Relaxed point defects in Bi2OSe2 (P4/nmm)

Each is one defect in a periodic cell, named by the atoms that it adds and removes. Nearby atoms may have rearranged, and its site needn't be the most stable one. Unless it was free, the lattice is the bulk crystal's, which may come from another functional.

O in place of one Bi atom (Bi31O17Se32, charge +1), loosely relaxed in r2SCAN+rVV10:
80
Lattice="8.0802 8.0802 0 -8.0802 8.0802 0 0 0 14.621" pbc="T T T"
O 1.007 3.037 0.003
O -3.002 3.054 0.025
O -3.033 7.058 0.038
O 1.065 7.054 0.025
O -3.051 11.092 0.038
O 1.071 11.106 0.019
O 1.016 15.105 0.001
O -5.015 5.04 0.052
O 3.051 5.015 0.052
O -0.993 5.097 0.08
O 5.047 7.015 0.053
O -0.987 9.082 0.053
O -0.997 13.025 0.11
Bi 0.991 0.991 1.165
Bi 1.053 9.057 1.248
Bi 5.107 9.069 1.178
Bi 1.031 5.004 1.324
Bi -3.055 9.058 1.272
Bi 1.036 13.101 1.317
Bi -3.013 5.048 1.364
Bi -3.026 13.064 1.357
Se -0.979 3.057 2.694
Se -5.033 7.065 2.733
Se -0.984 7.089 2.696
Se 3.052 7.062 2.697
Se -5.04 11.103 2.733
Se -0.987 11.092 2.72
Se 3.054 11.121 2.677
Se -0.979 15.12 2.67
Bi 3.054 7.089 5.348
Bi 3.046 11.175 5.327
Bi -0.904 15.199 5.297
Bi -0.913 3.086 5.377
Bi -5.017 7.132 5.414
Bi -0.98 7.12 5.359
Bi -5.016 11.136 5.404
Bi -0.982 11.143 5.386
Se 5.091 9.148 5.701
Se -3.008 5.098 5.839
Se 1.045 5.117 5.874
Se 5.098 5.124 5.873
Se -3.008 9.142 5.891
Se 1.038 9.138 5.872
Se 1.035 13.178 5.886
Se 1.039 1.073 5.993
Se -0.97 3.132 8.606
Bi 5.091 9.189 8.721
Se 3.085 11.13 8.741
Se 3.014 3.047 8.847
Se -5.07 7.143 8.819
Se -0.983 7.136 8.758
Se 3.089 7.141 8.798
Se -0.977 11.159 8.809
Se -0.907 15.188 8.802
Bi -3.014 5.12 9.207
Bi 0.956 5.005 9.276
Bi 4.927 4.961 9.303
Bi -3.134 9.083 9.314
Bi 0.977 9.113 9.309
Bi 1.083 13.178 9.311
O 0.013 0.469 9.598
Se -0.219 0.867 11.339
Se 5.478 9.049 11.546
Se -2.979 5.069 11.936
Se 1.002 5.03 11.954
Se -3.038 9.071 11.98
Se 1.077 9.086 11.965
Se -3.039 13.049 11.974
Se 1.027 13.13 11.97
Bi -0.992 7.087 13.41
Bi -0.988 11.055 13.429
Bi -4.969 11.151 13.448
Bi -1.029 3.237 13.475
Bi -4.956 6.986 13.453
Bi 3.019 6.988 13.472
Bi 3.021 11.159 13.462
Bi -1.018 14.942 13.52
O 7.099 9.05 14.534
O -5.075 9.066 14.618
O 3.112 9.082 14.605

O in place of one Bi atom (Bi31O17Se32, charge +3, atomic moments summing to 1.3 μB), loosely relaxed in r2SCAN+rVV10:
80
Lattice="8.0802 8.0802 0 -8.0802 8.0802 0 0 0 14.621" pbc="T T T"
O -2.973 3.023 0.029
O 1.028 3.014 0.015
O 1.072 7.028 0.04
O 5.088 7.033 0.023
O -5.019 9.073 0.022
O 3.106 9.057 -0.001
O -3.006 11.094 0.046
O 1.084 11.101 0.033
O -4.984 5.029 0.055
O -0.974 5.025 0.069
O 3.064 4.997 0.062
O -2.995 7.037 0.052
O -0.962 9.068 0.058
O -0.972 13.071 0.077
Bi -7.021 9.046 1.194
Bi 5.095 9.047 1.201
Bi -2.991 5.015 1.349
Bi 1.051 4.968 1.333
Bi -3.009 9.03 1.284
Bi 1.059 9.024 1.258
Bi -2.982 13.041 1.322
Bi 1.064 13.072 1.319
Se -0.969 15.126 2.577
Se -0.948 3.048 2.731
Se -5.015 7.087 2.749
Se -0.962 7.093 2.704
Se 3.083 7.054 2.703
Se 3.056 11.138 2.671
Se -5.017 11.111 2.763
Se -0.962 11.162 2.752
Bi -0.765 15.381 5.163
Bi 3.043 7.214 5.335
Bi 3.057 11.293 5.303
Bi -0.887 3.197 5.368
Bi 3.113 3.152 5.415
Bi -4.926 7.213 5.418
Bi -0.953 7.201 5.358
Bi -0.935 11.274 5.418
Se 5.101 9.263 5.644
Se -2.958 5.161 5.889
Se 1.08 5.194 5.896
Se -2.935 9.259 5.92
Se 1.045 9.273 5.899
Se 1.082 13.331 5.912
Se 1.192 1.245 6.128
Se 5.301 5.51 6.182
Se 6.674 6.862 8.168
Bi 4.861 9.154 8.573
Se -1.019 2.981 8.705
Se 2.925 11.259 8.748
Se 2.896 2.961 8.848
Se -5.039 7.144 8.822
Se -1.013 7.144 8.773
Se 2.919 7.126 8.753
Se -1.083 11.233 8.837
Bi 0.923 4.987 9.294
Bi -3.088 5.127 9.271
Bi -3.093 9.091 9.346
Bi 4.813 4.897 9.418
Bi 0.915 9.154 9.355
Bi 1.01 13.318 9.391
O -0.277 15.474 9.798
Se -0.397 0.823 10.748
Se 5.445 8.886 11.409
Se 1.036 4.99 11.946
Se -2.987 5.044 11.959
Se -2.998 9.058 11.997
Se 1.093 9.058 11.99
Se -2.99 13.065 12.038
Se 1.085 13.101 12.016
Bi -0.974 7.038 13.421
Bi -0.957 11.031 13.43
Bi -0.997 3.125 13.515
Bi -4.925 6.971 13.455
Bi 3.022 6.968 13.488
Bi -4.938 11.121 13.467
Bi 3.025 11.137 13.468
Bi -0.967 15.005 13.541
O -0.968 0.984 14.579
O -7.019 7.058 14.62

O in place of one Bi atom (Bi31O17Se32, charge -1), loosely relaxed in r2SCAN+rVV10:
80
Lattice="8.0802 8.0802 0 -8.0802 8.0802 0 0 0 14.621" pbc="T T T"
O 5.012 7.053 0
O -1.03 9.081 0.001
O 3.014 9.07 0.003
O -1.027 13.094 0.014
O 3.024 13.114 0.003
Bi -3.037 5.019 1.217
Bi 0.971 5.008 1.197
Bi 5.035 5.034 1.216
Bi -7.07 9.081 1.189
Bi -3.07 9.051 1.193
Bi 0.987 9.066 1.208
Bi 5.04 9.074 1.2
Bi 0.992 13.114 1.196
Se -1.016 3.013 2.7
Se 3.008 3.01 2.681
Se 3.006 7.05 2.692
Se -5.074 7.067 2.694
Se -1.026 7.063 2.67
Se 7.063 7.065 2.681
Se -1.035 11.097 2.691
Se 3.011 11.099 2.678
Bi -0.994 7.086 5.318
Bi 3.06 7.082 5.338
Bi -5.039 11.116 5.339
Bi -0.997 11.13 5.343
Bi 3.059 11.124 5.324
Bi -0.96 15.194 5.311
Bi -0.966 3.034 5.383
Bi -5.041 7.11 5.365
Se -2.999 5.075 5.823
Se 1.041 9.112 5.849
Se -2.975 13.181 5.846
Se 1.048 5.084 5.856
Se -2.997 9.118 5.854
Se 5.089 9.114 5.865
Se 1.042 13.158 5.876
Se -7.017 9.131 5.989
Se -0.938 3.058 8.714
Se -0.969 7.109 8.749
Se 3.168 3.177 8.796
Se -5.038 7.128 8.763
Se 3.095 7.116 8.795
Se -0.95 11.133 8.8
Se 3.072 11.133 8.757
Bi -3.003 5.078 9.175
Bi 0.962 4.97 9.281
Bi 5.052 5.071 9.292
Bi -3.118 9.099 9.29
Bi 0.997 9.106 9.293
Bi 5.111 9.185 9.277
Bi 1.086 13.214 9.295
Se -0.667 15.467 9.41
O 0.447 0.665 10.06
Se -7.209 8.947 11.836
Se -3.023 5.04 11.897
Se 0.982 5.016 11.937
Se -3.049 9.068 11.949
Se -3.065 13.094 11.945
Se 1.005 9.075 11.951
Se 5.012 9.113 11.952
Se 1.058 13.072 11.957
Bi -1.043 3 13.337
Bi 3.059 3.065 13.371
Bi -5.053 7.016 13.351
Bi -1.044 7.029 13.368
Bi 3.003 7.069 13.392
Bi 7.057 7.058 13.358
Bi -1.018 11.082 13.388
Bi 3.023 11.101 13.376
O 0.989 2.986 14.566
O -1.028 5.036 14.616
O 3.018 5.012 14.614
O -3.043 7.047 14.603
O 0.998 7.049 14.61
O -5.087 9.066 14.577
O 7.05 9.058 14.605
O -3.065 11.1 14.601
O 0.994 11.094 14.611
O 5.037 11.097 14.614
O 0.986 15.135 14.58

O in place of one Bi atom (Bi31O17Se32, charge -3), loosely relaxed in r2SCAN+rVV10:
80
Lattice="8.0802 8.0802 0 -8.0802 8.0802 0 0 0 14.621" pbc="T T T"
O -1.001 1.011 0.016
O 1.008 3.028 0.007
O -1.008 5.073 0.003
O 3.025 5.076 0.003
O -7.073 7.074 0.005
O -5.063 9.091 0.019
O -1.008 13.107 0.002
O 3.025 13.104 0.004
Bi -3.029 5.049 1.183
Bi 1.011 5.045 1.2
Bi 5.052 5.052 1.182
Bi -3.033 9.09 1.198
Bi 1.012 9.09 1.17
Bi 5.06 9.09 1.196
Bi 1.01 13.135 1.199
Bi 1.007 1.011 1.263
Se -1.014 3.026 2.71
Se 3.01 3.026 2.703
Se -5.069 7.071 2.703
Se -1.02 7.077 2.697
Se 3.014 7.074 2.699
Se 7.07 7.073 2.71
Se -1.021 11.099 2.697
Se 3.014 11.1 2.699
Bi -1.02 7.065 5.347
Bi 3.042 7.069 5.348
Bi -1.021 11.11 5.346
Bi 3.043 11.108 5.347
Bi -0.982 3.02 5.395
Bi 3.015 3.02 5.385
Bi -5.065 7.079 5.384
Bi -0.982 15.161 5.395
Se -3.032 5.04 5.799
Se 1.008 5.07 5.83
Se 5.051 5.06 5.798
Se -3.045 9.089 5.827
Se 1.002 9.089 5.829
Se 5.06 9.088 5.828
Se 1.006 13.108 5.831
Se -7.062 9.091 5.962
Se -0.977 3.027 8.67
Se 3.018 3.044 8.667
Se -5.069 7.057 8.668
Se -0.972 15.16 8.674
Se -1.024 7.097 8.767
Se 3.059 7.096 8.763
Se -1.028 11.08 8.764
Se 3.053 11.084 8.762
Bi -3.028 5.047 9.158
Bi 5.056 5.055 9.158
Bi 1.004 4.902 9.258
Bi -3.242 9.09 9.265
Bi 1.002 9.089 9.279
Bi 5.236 9.092 9.263
Bi 1.001 13.275 9.257
O -7.031 9.106 10.302
Se -3.015 5.044 11.884
Se 1.015 4.999 11.937
Se -3.097 9.087 11.939
Se 1.016 9.091 11.933
Se 5.122 9.095 11.935
Se -3.016 13.138 11.884
Se 1.023 13.182 11.938
Se -7.058 9.094 12.01
Bi -0.969 2.986 13.324
Bi 2.976 2.98 13.329
Bi -5.104 7.123 13.329
Bi 7.114 7.119 13.321
Bi -1.039 7.044 13.381
Bi 3.05 7.045 13.38
Bi -1.039 11.137 13.379
Bi 3.05 11.136 13.381
O -3.015 7.076 14.609
O 1.007 7.07 14.594
O 5.036 7.076 14.607
O -1.016 9.091 14.61
O 3.034 9.091 14.611
O -3.016 11.105 14.608
O 1.007 11.11 14.593
O 5.036 11.105 14.608

O in place of one Bi atom (Bi31O17Se32, charge +2, atomic moments summing to 0.7 μB), loosely relaxed in r2SCAN+rVV10:
80
Lattice="8.0802 8.0802 0 -8.0802 8.0802 0 0 0 14.621" pbc="T T T"
O 1.003 3.03 0.005
O -3.005 3.053 0.03
O -3.034 7.05 0.034
O 1.063 7.047 0.024
O -5.075 9.062 -0.001
O -3.05 11.084 0.037
O 1.065 11.098 0.018
O 1.01 15.105 0
O -5.018 5.04 0.051
O 3.049 5.001 0.054
O -1.001 5.083 0.079
O 5.045 7.006 0.06
O -0.989 9.076 0.052
O -1.003 13.022 0.108
Bi -7.087 9.061 1.171
Bi 5.094 9.061 1.187
Bi 1.027 4.993 1.326
Bi 1.039 9.049 1.253
Bi -3.056 9.053 1.275
Bi 1.032 13.096 1.32
Bi -3.021 5.042 1.36
Bi -3.031 13.059 1.356
Se -0.975 3.051 2.697
Se -5.046 7.071 2.724
Se -0.984 7.085 2.681
Se 3.049 7.057 2.68
Se -5.054 11.086 2.739
Se -0.988 11.09 2.713
Se 3.045 11.118 2.665
Se -0.982 15.119 2.667
Bi -0.969 7.135 5.338
Bi 3.067 7.1 5.323
Bi 3.05 11.191 5.304
Bi -0.903 15.212 5.296
Bi -0.908 3.105 5.365
Bi -5.012 7.144 5.398
Bi -5.007 11.148 5.409
Bi -0.973 11.15 5.37
Se 5.1 9.169 5.708
Se -2.995 5.124 5.829
Se 1.069 5.129 5.865
Se 5.128 5.141 5.888
Se -2.986 9.154 5.888
Se 1.068 9.151 5.871
Se 1.048 13.202 5.895
Se 1.057 1.107 6.116
Se -0.977 3.166 8.631
Se -0.948 7.133 8.747
Bi 5.039 9.159 8.717
Se 3.1 11.165 8.714
Se -5.005 7.138 8.785
Se 3.084 7.117 8.752
Se -0.945 11.159 8.791
Se -0.922 15.19 8.76
Se 3.017 3.033 8.852
Bi -3.012 5.115 9.245
Bi 0.962 4.999 9.304
Bi 4.937 4.953 9.322
Bi -3.105 9.096 9.329
Bi 0.988 9.126 9.328
Bi 1.056 13.183 9.328
O -0.04 0.491 9.564
Se -0.264 0.867 11.314
Se 5.438 9.041 11.546
Se -2.985 5.069 11.932
Se 1 5.027 11.959
Se -3.034 9.06 11.978
Se 1.092 9.068 11.963
Se -3.041 13.047 11.978
Se 1.021 13.13 11.971
Bi -0.998 7.075 13.423
Bi -0.993 11.052 13.438
Bi -1.031 3.205 13.494
Bi -4.97 6.985 13.461
Bi 3.019 6.982 13.479
Bi -4.974 11.142 13.453
Bi 3.017 11.144 13.472
Bi -1.024 14.944 13.525
O 7.088 9.056 14.537
O 3.111 9.078 14.601

O in place of one Bi atom (Bi31O17Se32, charge -2, atomic moments summing to 0.7 μB), relaxed in r2SCAN+rVV10:
80
Lattice="8.0802 8.0802 0 -8.0802 8.0802 0 0 0 14.621" pbc="T T T"
O -1.019 5.043 0.003
O 3.038 5.044 0.003
O -5.041 5.056 0.004
O -3.009 7.067 -0.001
O -5.028 9.091 0.013
O 7.05 9.09 0.005
O -1.019 13.138 0.002
Bi 1.009 1.01 1.214
Bi -3.027 5.049 1.235
Bi 1.013 5.015 1.197
Bi 5.053 5.052 1.235
Bi -3.019 9.091 1.223
Bi 1.014 9.091 1.182
Bi 5.05 9.09 1.217
Bi 1.013 13.167 1.196
Se -1.02 3.021 2.704
Se 3.018 3.022 2.7
Se -5.06 7.075 2.699
Se -1.007 7.063 2.683
Se 3.011 7.062 2.683
Se 7.06 7.074 2.702
Se -1.004 11.12 2.682
Se 3.012 11.116 2.682
Bi -1.013 7.071 5.341
Bi 3.036 7.072 5.341
Bi -1.013 11.107 5.341
Bi 3.036 11.106 5.34
Bi -0.981 3.008 5.39
Bi 3.003 3.009 5.382
Bi -5.077 7.088 5.382
Bi -0.98 15.17 5.388
Se -3.039 5.046 5.802
Se 1.003 5.067 5.831
Se 5.041 5.051 5.801
Se -3.046 9.089 5.824
Se 1.001 9.09 5.828
Se 5.049 9.09 5.82
Se 1.002 13.11 5.831
Se 1.005 1.008 5.971
Se -0.978 3.033 8.69
Se 3.007 3.039 8.682
Se -5.074 7.062 8.689
Se 3.049 11.087 8.749
Se -0.978 15.152 8.689
Se -1.018 7.099 8.751
Se 3.052 7.098 8.753
Se -1.024 11.081 8.752
Bi -3.029 5.048 9.167
Bi 5.051 5.051 9.167
Bi 1.001 4.926 9.26
Bi -3.21 9.091 9.261
Bi 1.003 9.093 9.268
Bi 5.212 9.094 9.258
Bi 0.999 13.253 9.26
O -6.996 9.099 10.243
Se 1.013 4.992 11.935
Se -3.018 5.052 11.9
Se -7.058 9.094 11.944
Se -3.048 9.088 11.938
Se 1.018 9.094 11.936
Se 5.076 9.093 11.935
Se -3.019 13.13 11.899
Se 1.021 13.189 11.935
Bi -1.061 3.032 13.368
Bi 3.029 7.05 13.373
Bi -5.007 7.077 13.374
Bi -1.018 7.051 13.373
Bi 7.02 7.07 13.366
Bi -5.008 11.105 13.374
Bi -1.018 11.131 13.373
Bi 3.03 11.132 13.374
O 1.008 2.995 14.579
O -7.072 7.106 14.578
O 1.009 7.054 14.601
O 5.029 7.065 14.616
O -1.01 9.091 14.609
O 3.03 9.091 14.607
O -3.009 11.115 14.619
O 1.009 11.127 14.6
O 5.03 11.116 14.617

Se in place of one Bi atom (Bi31O16Se33, charge +1), loosely relaxed in r2SCAN+rVV10:
80
Lattice="8.0802 8.0802 0 -8.0802 8.0802 0 0 0 14.621" pbc="T T T"
O -1.026 5.043 0.005
O 3.031 5.037 0.005
O -5.048 5.064 0.004
O -1.019 9.091 0.004
O 3.022 9.091 0.001
O -1.026 13.138 0.005
Bi 1.011 1.01 1.183
Bi 1.004 5.042 1.22
Bi -3.053 9.092 1.224
Bi 1.001 9.091 1.23
Bi 5.05 9.092 1.217
Bi 1.004 13.141 1.22
Bi 5.042 5.046 1.258
Bi -3.038 5.056 1.257
Se -1.018 3.026 2.668
Se 3.017 3.027 2.674
Se -5.061 7.071 2.671
Se -1.018 7.068 2.66
Se 3.02 7.067 2.659
Se 7.065 7.072 2.665
Se -1.019 11.113 2.661
Se 3.021 11.113 2.659
Bi -0.967 3.012 5.301
Bi -5.027 7.072 5.323
Bi -0.986 7.064 5.306
Bi 3.055 7.064 5.3
Bi -5.027 11.101 5.332
Bi -0.988 11.111 5.312
Bi 3.056 11.109 5.306
Bi -0.968 15.159 5.3
Se -2.982 5.037 5.847
Se 1.043 9.086 5.845
Se -2.988 13.141 5.847
Se 1.04 5.043 5.862
Se -7.025 9.083 5.922
Se -2.989 9.085 5.854
Se 5.086 9.086 5.862
Se 1.043 13.133 5.86
Se 3.078 7.053 8.745
Se 3.084 11.133 8.744
Se -4.961 7.048 8.795
Se -0.948 7.062 8.759
Se -4.96 11.146 8.79
Se -0.944 11.126 8.754
Se -0.855 2.893 8.858
Se -0.864 15.289 8.864
Bi 1.01 5.045 9.319
Bi 4.983 4.999 9.281
Bi -3.096 5.089 9.284
Bi -3.087 9.108 9.303
Bi 0.95 9.105 9.285
Bi 4.911 9.101 9.316
Bi 1.006 13.129 9.319
Se 0.674 1.022 9.477
Se 0.93 1.01 11.729
Se 5.028 5.038 11.926
Se -3.05 5.066 11.927
Se 1.007 5.061 11.945
Se -3.029 9.091 11.942
Se 0.994 9.09 11.935
Se 5.005 9.087 11.937
Se 1.002 13.121 11.948
Bi -1.055 3.072 13.421
Bi 3.075 3.076 13.41
Bi -5.003 7.021 13.407
Bi 7.024 7.026 13.421
Bi -1.006 7.084 13.393
Bi 3.013 7.08 13.397
Bi -1.006 11.094 13.394
Bi 3.013 11.099 13.396
O -3.038 3.038 14.615
O 0.994 3.014 14.57
O -7.086 7.087 14.571
O -3.046 7.063 14.614
O 1.001 7.067 14.613
O 5.042 7.063 14.616
O -5.068 9.092 14.589
O 7.065 9.092 14.591
O -3.047 11.118 14.614
O 1.001 11.114 14.613

Bi in place of one O atom (Bi33O15Se32, charge +3), loosely relaxed in r2SCAN+rVV10:
80
Lattice="8.0802 8.0802 0 -8.0802 8.0802 0 0 0 14.621" pbc="T T T"
Bi -6.681 9.09 0.26
Bi -2.995 5.064 1.108
Bi 1.042 5.084 1.115
Bi -2.995 13.117 1.109
Bi 1.042 13.098 1.115
Bi 1.115 9.091 1.225
Bi 5.143 9.091 1.16
Bi -2.773 9.092 1.313
Se -1.052 7.123 2.638
Se 3.063 7.115 2.604
Se -1.049 11.06 2.639
Se 3.067 11.066 2.607
Se 3.005 3.004 2.728
Se -5.069 7.095 2.727
Se -1.081 3.111 2.822
Se -1.083 15.062 2.822
Bi 0.805 1.006 3.101
Bi 3.013 7.095 5.241
Bi 3.012 11.084 5.244
Bi -1.033 7.101 5.318
Bi -1.033 11.077 5.318
Bi 3.017 3.045 5.428
Bi -5.063 7.054 5.428
Bi -1.061 3.075 5.545
Bi 7.018 7.023 5.544
Se 0.999 5.073 5.819
Se 0.991 9.089 5.832
Se 0.996 13.108 5.817
Se 5.023 5.045 5.88
Se -3.058 5.053 5.878
Se -3.043 9.088 5.888
Se 5.026 9.09 5.87
Se -7.046 9.091 6.259
Se -1.025 7.082 8.711
Se 3.017 7.077 8.672
Se -1.025 11.098 8.708
Se 3.016 11.102 8.67
Se 3.005 3.013 8.788
Se -1.047 3.056 8.817
Se 7.03 7.044 8.812
Se -5.073 7.085 8.793
Bi 4.991 5.023 9.147
Bi -3.088 5.076 9.147
Bi 1.003 5.081 9.188
Bi 0.994 9.091 9.25
Bi 4.998 9.091 9.247
Bi 1.003 13.101 9.182
Bi 0.921 1.009 9.276
Bi -3.043 9.09 9.327
Se -3.003 5.045 11.845
Se -3.004 13.138 11.845
Se 1.063 13.061 11.842
Se 1.064 5.121 11.851
Se -6.962 9.091 11.905
Se 1.044 9.091 11.907
Se 5.072 9.094 11.894
Se -3.041 9.09 11.97
Bi 3.146 3.367 13.088
Bi -4.935 6.734 13.087
Bi -0.991 3.075 13.293
Bi 3.059 7.159 13.313
Bi 3.058 11.024 13.313
Bi -0.992 15.107 13.293
Bi -0.994 7.104 13.353
Bi -0.994 11.078 13.352
O 1.008 3.231 14.439
O 1.008 14.949 14.438
O -0.83 1.01 14.474
O 3.086 5.113 14.538
O 3.086 13.069 14.538
O -2.946 3.008 14.554
O -1.015 5.082 14.567
O -3.041 7.063 14.551
O 1.042 7.083 14.551
O 5.134 7.093 14.555
O -0.972 9.091 14.613
O 3.09 9.092 14.605
O -3.041 11.118 14.55
O 1.042 11.099 14.55
O -1.015 13.099 14.567

Bi in place of one O atom (Bi33O15Se32, charge +5), relaxed in r2SCAN+rVV10:
80
Lattice="8.0802 8.0802 0 -8.0802 8.0802 0 0 0 14.621" pbc="T T T"
O 4.999 7.038 0.048
O 6.966 9.081 0.001
O -1.083 5.116 0.058
O 1.076 7.079 0.094
O -2.971 7.523 0.123
O 3.063 9.079 0.055
O -2.955 10.697 0.121
O 1.082 11.089 0.094
O 4.999 11.116 0.054
O -1.077 13.045 0.054
O -0.805 9.087 0.304
Bi -3.147 5.023 1.227
Bi 1.001 5.005 1.227
Bi 4.938 4.997 1.19
Bi 1.003 13.156 1.238
Bi 0.681 1.008 1.328
Bi 5.021 9.061 1.331
Bi 1.193 9.07 1.388
Bi -2.46 9.071 1.936
Se -5.057 7.139 2.586
Se -5.077 11.03 2.586
Se -0.975 2.984 2.666
Se 3.146 6.964 2.711
Se 7.11 7.112 2.663
Se 3.142 11.196 2.716
Se -0.891 6.923 2.853
Se -0.904 11.254 2.85
Bi -5.016 7.058 5.215
Bi -5.016 11.125 5.215
Bi -0.978 2.996 5.375
Bi 3.122 7.071 5.378
Bi 7.102 7.109 5.37
Bi 3.123 11.118 5.389
Bi -0.94 7.073 5.536
Bi -0.943 11.121 5.531
Se -3.049 9.092 5.812
Se 1.031 5.038 5.878
Se 5.044 5.044 5.915
Se -3.031 5.064 5.912
Se -7.052 9.094 5.892
Se 1.042 9.096 5.897
Se 5.068 9.094 5.912
Se 1.03 13.153 5.884
Se -1.024 3.032 8.717
Se 7.057 7.07 8.717
Se -0.996 7.094 8.796
Se 3.05 7.082 8.754
Se -0.995 11.098 8.8
Se 3.053 11.108 8.751
Se 3.018 3.038 8.875
Bi 0.961 5.06 8.931
Se -5.057 7.068 8.862
Bi -3.137 9.099 8.896
Bi 0.966 13.125 8.945
Bi 0.939 1.01 9.292
Bi -3.072 5.045 9.327
Bi 5.008 5.059 9.325
Bi 5.004 9.093 9.285
Bi 1.016 9.096 9.361
Se 0.756 5.269 11.739
Se -2.638 9.074 11.679
Se 0.787 12.912 11.75
Se 0.937 1.001 11.943
Se 4.984 5.015 11.981
Se -3.095 5.076 11.984
Se 1.047 9.081 12.019
Se 5.038 9.08 11.955
Bi 2.481 3.617 12.869
Bi -5.568 6.475 12.905
Bi -1.178 3.066 13.416
Bi 6.918 7.009 13.415
Bi 3.023 7.168 13.391
Bi 3.016 10.989 13.395
Bi -0.953 7.149 13.605
Bi -0.935 11.015 13.595
Bi -4.158 9.109 13.821
O 0.912 3.132 14.488
O 2.971 5.038 14.524
O 2.986 13.121 14.543
O 0.916 15.027 14.498

Bi in place of one O atom (Bi33O15Se32, charge +4, atomic moments summing to 0.8 μB), loosely relaxed in r2SCAN+rVV10:
80
Lattice="8.0802 8.0802 0 -8.0802 8.0802 0 0 0 14.621" pbc="T T T"
Bi -6.774 9.09 0.19
Bi -3 5.068 1.118
Bi 1.044 5.092 1.113
Bi -3 13.113 1.118
Bi 1.044 13.09 1.113
Bi 1.107 9.091 1.235
Bi 5.112 9.091 1.184
Bi -2.764 9.091 1.329
Se -1.052 7.127 2.64
Se 3.056 7.118 2.607
Se -1.051 11.057 2.643
Se 3.063 11.062 2.609
Se -5.056 7.089 2.728
Se -5.062 11.092 2.728
Se -1.065 3.092 2.837
Se -1.057 15.092 2.834
Bi 0.841 1.01 3.124
Bi -1.028 7.103 5.328
Bi 3.003 7.095 5.252
Bi -1.028 11.075 5.33
Bi 3.003 11.083 5.254
Bi 3.043 3.075 5.429
Bi -5.038 7.023 5.427
Bi -1.085 3.09 5.564
Bi 6.996 7.009 5.559
Se 0.991 5.068 5.815
Se 0.99 9.089 5.843
Se 0.991 13.112 5.814
Se 5.021 5.041 5.888
Se -3.057 5.057 5.885
Se -3.045 9.089 5.885
Se 5.019 9.088 5.886
Se 1.002 1.01 6.13
Se -1.015 7.078 8.707
Se 3.023 7.076 8.678
Se -1.016 11.102 8.707
Se 3.023 11.104 8.678
Se -1.028 3.037 8.795
Se 3.009 3.009 8.776
Se -5.064 7.089 8.774
Se 7.049 7.063 8.794
Bi 5.014 5.029 9.129
Bi -3.065 5.07 9.128
Bi 1.008 5.083 9.181
Bi 1.008 13.099 9.175
Bi 0.962 1.008 9.289
Bi -3.02 9.091 9.329
Bi 0.998 9.091 9.252
Bi 5.008 9.091 9.26
Se -2.998 5.039 11.835
Se 1.066 5.118 11.848
Se -2.995 13.145 11.836
Se 1.064 13.063 11.84
Se -6.953 9.089 11.916
Se 1.04 9.091 11.917
Se 5.081 9.092 11.91
Se -3.039 9.089 11.979
Bi 3.158 3.41 13.067
Bi -4.923 6.691 13.068
Bi -1.024 3.11 13.293
Bi 3.051 7.168 13.314
Bi 3.05 11.013 13.314
Bi -1.025 15.071 13.293
Bi -0.998 7.113 13.354
Bi -0.998 11.068 13.353
O 1.005 3.231 14.431
O 1.004 14.949 14.43
O -0.852 1.01 14.494
O 3.087 5.12 14.541
O 3.087 13.061 14.541
O -2.95 3.011 14.566
O -1.022 5.084 14.572
O -3.052 7.056 14.551
O 1.038 7.084 14.553
O 5.129 7.09 14.567
O -0.975 9.091 14.617
O 3.085 9.091 14.611
O -3.052 11.125 14.552
O 1.038 11.097 14.553
O -1.022 13.097 14.572

Bi in place of one Se atom (Bi33O16Se31, charge -1), loosely relaxed in r2SCAN+rVV10:
80
Lattice="8.0802 8.0802 0 -8.0802 8.0802 0 0 0 14.621" pbc="T T T"
Bi 1.012 1.014 1.2
Bi 1.012 5.049 1.203
Bi -3.027 5.05 1.205
Bi 5.054 5.053 1.205
Bi -3.029 9.091 1.205
Bi 1.014 9.092 1.206
Bi 5.051 9.091 1.202
Bi 1.012 13.134 1.204
Se -0.995 3.005 2.593
Se 2.997 3.008 2.597
Se -5.081 7.095 2.601
Se 7.089 7.095 2.594
Se -1.032 7.059 2.682
Se 3.044 7.062 2.681
Se -1.035 11.121 2.682
Se 3.044 11.123 2.679
Bi 3.005 3.038 5.249
Bi -0.987 3.057 5.248
Bi -0.983 15.133 5.248
Bi -5.075 7.061 5.251
Bi -1.033 7.068 5.341
Bi 3.065 7.067 5.338
Bi -1.033 11.114 5.34
Bi 3.065 11.122 5.338
Se 0.998 9.098 5.841
Se 5.03 5.044 5.943
Se -3.055 5.064 5.942
Se 0.997 5.095 5.865
Se -3.069 9.089 5.861
Se 5.059 9.095 5.859
Se 0.994 13.093 5.866
Bi 0.995 1.005 6.243
Se -1.001 3.053 8.84
Se -5.048 7.061 8.85
Se -1.003 7.091 8.781
Se 3.049 7.085 8.782
Se -1.003 11.101 8.78
Se 3.047 11.105 8.78
Se -1.003 15.135 8.843
Se 3.033 3.04 8.851
Bi -3.022 5.054 9.284
Bi 1.009 5.058 9.275
Bi -3.037 9.093 9.271
Bi 1.011 9.096 9.277
Bi 5.068 9.096 9.274
Bi -3.022 13.131 9.288
Bi 1.009 13.128 9.276
Bi 1.012 1.011 9.408
Se -3.017 5.056 11.941
Se 1.024 5.062 11.924
Se -3.02 9.092 11.922
Se 1.024 9.093 11.919
Se 5.063 9.094 11.92
Se -3.018 13.135 11.94
Se 1.023 13.129 11.922
Se -7.061 9.093 12.077
Bi -1.016 3.033 13.38
Bi 3.032 3.033 13.382
Bi -5.051 7.07 13.383
Bi -1.014 7.071 13.383
Bi 3.028 7.068 13.382
Bi 7.066 7.069 13.38
Bi -1.014 11.111 13.382
Bi 3.027 11.115 13.381
O 1.009 3.058 14.588
O -1.009 5.062 14.61
O 3.031 5.061 14.608
O -3.023 7.071 14.596
O 1.011 7.077 14.6
O 5.043 7.067 14.596
O -5.028 9.092 14.604
O -1.002 9.092 14.614
O 3.026 9.092 14.612
O 7.045 9.092 14.598
O -3.023 11.111 14.595
O 1.011 11.106 14.599
O 5.043 11.115 14.594
O -1.009 13.121 14.61
O 3.032 13.123 14.608
O 1.008 15.122 14.588
